Relaxed structures from a DFT study of the (30-32)[1-210] symmetric tilt grain boundary in hcp Ru

They can include metastable forms and reference structures, such as a clean host or a free molecule. Learned potentials proposed many of the starting structures, and made any amorphous part.

One form of the boundary (Ru64), relaxed in r2SCAN:
64
Lattice="2.7041 0 0 0 13.6178 0 0 0 23.8769" pbc="T T T"
Ru 1.352 6.533 0.518
Ru 0 4.249 0.553
Ru 1.352 9.09 1.309
Ru 0 11.333 1.382
Ru 1.352 2.551 2.14
Ru 0 0.27 2.174
Ru 1.352 5.084 2.728
Ru 0 7.358 2.737
Ru 0 9.871 3.547
Ru 1.352 12.143 3.579
Ru 0 3.362 4.342
Ru 1.352 1.118 4.406
Ru 0 5.859 4.807
Ru 1.352 8.114 4.937
Ru 1.352 10.573 5.83
Ru 0 12.764 5.756
Ru 0 2.086 6.587
Ru 1.352 4.401 6.587
Ru 0 7.004 6.965
Ru 1.352 0.202 7.654
Ru 1.352 8.882 8.049
Ru 0 11.195 8.045
Ru 0 3.779 8.805
Ru 1.352 5.975 8.878
Ru 0 1.311 9.687
Ru 1.352 12.673 9.814
Ru 0 7.931 10.233
Ru 1.352 10.175 10.288
Ru 1.352 3.066 11.08
Ru 0 5.338 11.054
Ru 1.352 0.554 11.889
Ru 0 11.9 11.899
Ru 1.352 7.085 12.457
Ru 0 9.369 12.492
Ru 1.352 4.528 13.247
Ru 0 2.285 13.32
Ru 1.352 11.067 14.079
Ru 0 13.347 14.113
Ru 0 6.26 14.676
Ru 1.352 8.534 14.666
Ru 1.352 1.475 15.517
Ru 0 3.747 15.486
Ru 0 10.255 16.281
Ru 1.352 12.5 16.345
Ru 0 7.759 16.745
Ru 1.352 5.504 16.876
Ru 0 0.854 17.694
Ru 1.352 3.044 17.769
Ru 1.352 9.217 18.525
Ru 0 11.531 18.526
Ru 0 6.614 18.903
Ru 1.352 13.416 19.592
Ru 0 2.423 19.984
Ru 1.352 4.736 19.988
Ru 0 9.839 20.743
Ru 1.352 7.642 20.817
Ru 0 12.307 21.625
Ru 1.352 0.945 21.752
Ru 1.352 3.443 22.226
Ru 0 5.687 22.171
Ru 0 8.28 22.993
Ru 1.352 10.551 23.018
Ru 0 1.718 23.837
Ru 1.352 13.064 23.828

One form of the boundary (Ru68), relaxed in r2SCAN:
68
Lattice="2.7041 0 0 0 13.6178 0 0 0 25.2303" pbc="T T T"
Ru 0.676 0.875 0.083
Ru 2.028 3.16 0.139
Ru 0.676 7.937 0.709
Ru 2.028 5.68 0.834
Ru 0.676 10.458 1.404
Ru 2.028 12.743 1.46
Ru 2.028 1.713 2.302
Ru 0.676 3.953 2.368
Ru 2.028 8.707 2.854
Ru 0.676 6.436 3.011
Ru 2.028 11.309 3.601
Ru 0.676 13.6 3.662
Ru 0.676 2.506 4.607
Ru 2.028 4.743 4.669
Ru 0.676 9.541 4.954
Ru 2.028 7.246 5.15
Ru 0.676 12.099 5.735
Ru 2.028 0.728 5.895
Ru 2.028 3.267 7.079
Ru 0.676 5.523 7.079
Ru 0.676 8.167 7.079
Ru 2.028 10.359 7.079
Ru 2.028 0.728 8.263
Ru 0.676 12.099 8.423
Ru 2.028 7.246 9.008
Ru 0.676 9.541 9.204
Ru 2.028 4.743 9.49
Ru 0.676 2.506 9.551
Ru 0.676 13.6 10.496
Ru 2.028 11.309 10.557
Ru 0.676 6.436 11.147
Ru 2.028 8.707 11.305
Ru 0.676 3.953 11.79
Ru 2.028 1.713 11.856
Ru 2.028 12.743 12.698
Ru 0.676 10.458 12.754
Ru 2.028 5.68 13.325
Ru 0.676 7.937 13.449
Ru 2.028 3.16 14.019
Ru 0.676 0.875 14.075
Ru 0.676 11.904 14.917
Ru 2.028 9.664 14.983
Ru 0.676 4.911 15.469
Ru 2.028 7.181 15.626
Ru 0.676 2.309 16.216
Ru 2.028 0.017 16.277
Ru 2.028 11.112 17.222
Ru 0.676 8.874 17.284
Ru 2.028 4.077 17.569
Ru 0.676 6.372 17.765
Ru 2.028 1.519 18.351
Ru 0.676 12.89 18.51
Ru 0.676 3.259 19.694
Ru 2.028 5.451 19.694
Ru 2.028 8.095 19.694
Ru 0.676 10.351 19.694
Ru 0.676 12.89 20.878
Ru 2.028 1.519 21.038
Ru 0.676 6.372 21.623
Ru 2.028 4.077 21.82
Ru 0.676 8.874 22.105
Ru 2.028 11.112 22.166
Ru 2.028 0.017 23.111
Ru 0.676 2.309 23.172
Ru 2.028 7.181 23.762
Ru 0.676 4.911 23.92
Ru 2.028 9.664 24.405
Ru 0.676 11.904 24.471

One form of the boundary (Ru68), relaxed in r2SCAN:
68
Lattice="2.7041 0 0 0 13.6178 0 0 0 25.4629" pbc="T T T"
Ru 2.028 7.035 0.74
Ru 0.676 4.774 0.794
Ru 2.028 9.526 1.432
Ru 0.676 11.78 1.395
Ru 0.676 0.738 2.153
Ru 2.028 3.049 2.234
Ru 0.676 7.784 2.916
Ru 2.028 5.528 3.011
Ru 0.676 10.332 3.609
Ru 2.028 12.61 3.633
Ru 2.028 1.54 4.262
Ru 0.676 3.791 4.51
Ru 2.028 8.581 5.09
Ru 0.676 6.335 5.222
Ru 0.676 13.551 5.748
Ru 2.028 11.216 5.821
Ru 2.028 2.356 6.639
Ru 0.676 9.412 7.123
Ru 0.676 4.468 7.366
Ru 2.028 6.828 7.447
Ru 0.676 12.18 7.898
Ru 0.676 0.931 8.337
Ru 2.028 10.428 9.227
Ru 0.676 8.173 9.258
Ru 2.028 3.419 9.399
Ru 0.676 5.656 9.665
Ru 2.028 0.944 10.518
Ru 0.676 12.249 10.573
Ru 2.028 7.382 11.303
Ru 0.676 9.664 11.375
Ru 0.676 2.646 11.927
Ru 2.028 4.861 11.887
Ru 0.676 0.109 12.707
Ru 2.028 11.441 12.723
Ru 0.676 6.583 13.472
Ru 2.028 8.844 13.525
Ru 2.028 1.838 14.126
Ru 0.676 4.092 14.163
Ru 2.028 12.88 14.885
Ru 0.676 10.569 14.966
Ru 2.028 5.834 15.648
Ru 0.676 8.089 15.742
Ru 2.028 3.286 16.341
Ru 0.676 1.008 16.364
Ru 0.676 12.078 16.994
Ru 2.028 9.827 17.241
Ru 0.676 5.037 17.821
Ru 2.028 7.283 17.953
Ru 2.028 0.067 18.48
Ru 0.676 2.402 18.552
Ru 0.676 11.262 19.371
Ru 2.028 4.205 19.854
Ru 2.028 9.149 20.097
Ru 0.676 6.79 20.178
Ru 2.028 1.438 20.629
Ru 2.028 12.687 21.068
Ru 0.676 3.19 21.958
Ru 2.028 5.445 21.989
Ru 0.676 10.198 22.131
Ru 2.028 7.961 22.397
Ru 0.676 12.674 23.25
Ru 2.028 1.369 23.305
Ru 0.676 6.236 24.035
Ru 2.028 3.954 24.106
Ru 0.676 8.757 24.618
Ru 2.028 10.972 24.659
Ru 2.028 13.509 25.439
Ru 0.676 2.176 25.455

The cleaved cell (Ru64), relaxed in r2SCAN:
64
Lattice="2.7041 0 0 0 13.6178 0 0 0 36.8769" pbc="T T F"
Ru 0.002 3.889 7.106
Ru 1.354 6.136 7.068
Ru 0.002 1.336 7.817
Ru 1.354 12.748 7.881
Ru 0.002 7.967 8.412
Ru 1.354 10.202 8.496
Ru 0.002 5.368 9.134
Ru 1.354 3.096 9.191
Ru 1.354 0.562 9.967
Ru 0.002 11.95 9.979
Ru 1.354 7.13 10.546
Ru 0.002 9.443 10.605
Ru 0.002 2.294 11.436
Ru 1.354 4.56 11.361
Ru 1.354 11.133 12.212
Ru 0.002 13.376 12.236
Ru 0.002 6.293 12.756
Ru 1.354 8.579 12.761
Ru 1.354 1.495 13.649
Ru 0.002 3.779 13.582
Ru 0.002 10.273 14.384
Ru 1.354 12.529 14.554
Ru 0.002 7.79 14.806
Ru 1.354 5.549 14.946
Ru 0.002 1.005 15.826
Ru 1.354 3.167 15.921
Ru 1.354 9.094 16.654
Ru 0.002 11.42 16.675
Ru 0.002 6.636 16.951
Ru 1.354 13.355 17.58
Ru 0.002 2.525 18.093
Ru 1.354 4.816 18.164
Ru 0.002 9.753 18.878
Ru 1.354 7.526 18.968
Ru 0.002 12.263 19.664
Ru 1.354 0.909 19.763
Ru 1.354 3.42 20.346
Ru 0.002 5.682 20.341
Ru 0.002 8.256 21.138
Ru 1.354 10.515 21.112
Ru 0.002 1.689 21.87
Ru 1.354 13.024 21.864
Ru 0.002 4.229 22.544
Ru 1.354 6.522 22.571
Ru 1.354 9.052 23.331
Ru 0.002 11.307 23.338
Ru 0.002 0.24 24.076
Ru 1.354 2.513 24.065
Ru 1.354 5.043 24.732
Ru 0.002 7.327 24.785
Ru 1.354 12.117 25.496
Ru 0.002 9.831 25.56
Ru 1.354 1.054 26.285
Ru 0.002 3.329 26.27
Ru 0.002 5.802 26.845
Ru 1.354 8.028 27.171
Ru 1.354 10.691 27.73
Ru 0.002 12.931 27.739
Ru 0.002 1.905 28.458
Ru 1.354 4.257 28.454
Ru 0.002 6.775 29.071
Ru 1.354 9.01 29.545
Ru 1.354 0.103 29.809
Ru 0.002 11.427 29.785

The cleaved cell (Ru64, net moment 0.3 μB), relaxed in r2SCAN:
64
Lattice="2.7041 0 0 0 13.6178 0 0 0 36.8769" pbc="T T F"
Ru 0.002 7.185 6.765
Ru 1.354 13.508 7.473
Ru 1.354 8.888 8.02
Ru 0.002 11.264 8.057
Ru 1.354 6.208 8.657
Ru 0.002 3.967 8.794
Ru 0.002 1.283 9.405
Ru 1.354 12.71 9.707
Ru 0.002 7.978 10.17
Ru 1.354 10.223 10.259
Ru 1.354 3.08 10.845
Ru 0.002 5.379 10.89
Ru 1.354 0.598 11.749
Ru 0.002 11.941 11.827
Ru 1.354 7.115 12.326
Ru 0.002 9.425 12.416
Ru 1.354 4.553 13.076
Ru 0.002 2.313 13.176
Ru 1.354 11.129 14.016
Ru 0.002 13.396 14.011
Ru 0.002 6.293 14.508
Ru 1.354 8.572 14.545
Ru 0.002 3.79 15.32
Ru 1.354 1.515 15.405
Ru 0.002 10.269 16.18
Ru 1.354 12.533 16.334
Ru 0.002 7.775 16.577
Ru 1.354 5.544 16.7
Ru 0.002 1.035 17.582
Ru 1.354 3.196 17.701
Ru 1.354 9.088 18.42
Ru 0.002 11.42 18.46
Ru 0.002 6.618 18.723
Ru 1.354 13.368 19.332
Ru 0.002 2.54 19.864
Ru 1.354 4.821 19.957
Ru 0.002 9.74 20.644
Ru 1.354 7.517 20.733
Ru 0.002 12.267 21.402
Ru 1.354 0.919 21.52
Ru 1.354 3.426 22.134
Ru 0.002 5.685 22.128
Ru 0.002 8.247 22.906
Ru 1.354 10.519 22.856
Ru 0.002 1.687 23.631
Ru 1.354 13.021 23.613
Ru 0.002 4.236 24.343
Ru 1.354 6.507 24.35
Ru 1.354 9.054 25.075
Ru 0.002 11.305 25.079
Ru 0.002 0.233 25.815
Ru 1.354 2.523 25.816
Ru 1.354 5.058 26.57
Ru 0.002 7.343 26.576
Ru 0.002 9.862 27.307
Ru 1.354 12.117 27.309
Ru 1.354 1.044 28.014
Ru 0.002 3.307 28.038
Ru 0.002 5.874 28.738
Ru 1.354 8.099 28.713
Ru 1.354 10.683 29.384
Ru 0.002 12.908 29.429
Ru 0.002 1.856 30.097
Ru 1.354 4.088 30.112
